Relaxed surfaces of Fe5Pd3Rh2 (C2/m)

Miller indices refer to the conventional cell with roughly a = 8.3 Å, b = 8.3 Å, c = 8.3 Å, beta = 104.5°. A slab's termination, or an adsorbate's site, needn't be the most stable one. Unless it was free, the lattice is the bulk crystal's, which may come from another functional.

A (001) slab with O added as an adsorbate (20 Fe, 1 O, 12 Pd and 8 Rh atoms, net moment 74 μB), relaxed in RPBE with the first 20 atoms held:
41
Lattice="6.087 0 0 0.0064 6.087 0 0 0 28.0089" pbc="T T F"
Pd 3.047 3.044 5.912
Pd 6.082 3.05 5.893
Pd 3.056 6.079 5.893
Fe 6.08 6.073 6.082
Fe 1.488 1.486 7.337
Fe 4.595 1.491 7.358
Fe 1.496 4.594 7.358
Fe 4.594 4.589 7.372
Rh 0.011 0.011 8.928
Rh 3.026 0.015 8.905
Rh 0.018 3.026 8.905
Rh 3.03 3.027 8.918
Fe 4.591 1.502 10.44
Fe 1.507 4.59 10.44
Fe 4.59 4.585 10.359
Fe 1.486 1.484 10.503
Pd 3.092 3.089 11.916
Pd 6.032 3.113 11.878
Pd 3.119 6.028 11.878
Fe 6.056 6.05 11.866
Pd 4.623 1.45 13.626
Pd 1.479 1.477 13.596
Pd 1.455 4.622 13.626
Fe 4.618 4.613 13.654
Fe 3.095 3.093 14.985
Fe 6.065 3.058 15.061
Fe 3.064 6.061 15.061
Fe 6.069 6.061 15.146
Rh 1.56 1.558 16.585
Rh 4.528 1.554 16.59
Rh 1.559 4.527 16.594
Rh 4.556 4.55 16.598
Fe 0.009 0.012 18.041
Fe 6.053 3.05 18.11
Fe 3.062 6.052 18.11
Fe 3.072 3.065 18.267
Fe 4.676 4.67 19.523
Pd 1.458 1.456 19.569
Pd 1.369 4.611 19.647
Pd 4.612 1.36 19.658
O 3.449 3.426 20.143

A (001) slab (20 Fe, 12 Pd and 8 Rh atoms, net moment 74.4 μB), relaxed in RPBE with the first 20 atoms held:
40
Lattice="6.087 0 0 0.0064 6.087 0 0 0 28.0089" pbc="T T F"
Pd 3.047 3.044 5.912
Pd 6.082 3.05 5.893
Pd 3.056 6.079 5.893
Fe 6.08 6.073 6.082
Fe 1.488 1.486 7.337
Fe 4.595 1.491 7.358
Fe 1.496 4.594 7.358
Fe 4.594 4.589 7.372
Rh 0.011 0.011 8.928
Rh 3.026 0.015 8.905
Rh 0.018 3.026 8.905
Rh 3.03 3.027 8.918
Fe 4.591 1.502 10.44
Fe 1.507 4.59 10.44
Fe 4.59 4.585 10.359
Fe 1.486 1.484 10.503
Pd 3.092 3.089 11.916
Pd 6.032 3.113 11.878
Pd 3.119 6.028 11.878
Fe 6.056 6.05 11.866
Pd 1.478 1.476 13.596
Pd 4.622 1.455 13.633
Pd 1.46 4.621 13.631
Fe 4.604 4.599 13.646
Fe 3.081 3.079 15.017
Fe 6.067 3.062 15.073
Fe 3.067 6.061 15.073
Fe 6.071 6.062 15.147
Rh 1.536 1.535 16.594
Rh 4.552 1.536 16.602
Rh 1.54 4.551 16.61
Rh 4.557 4.553 16.58
Fe 6.063 6.064 18.144
Fe 3.083 3.071 18.169
Fe 6.054 3.069 18.154
Fe 3.084 6.058 18.154
Fe 4.577 4.572 19.428
Pd 1.52 1.519 19.599
Pd 4.57 1.515 19.631
Pd 1.521 4.568 19.612
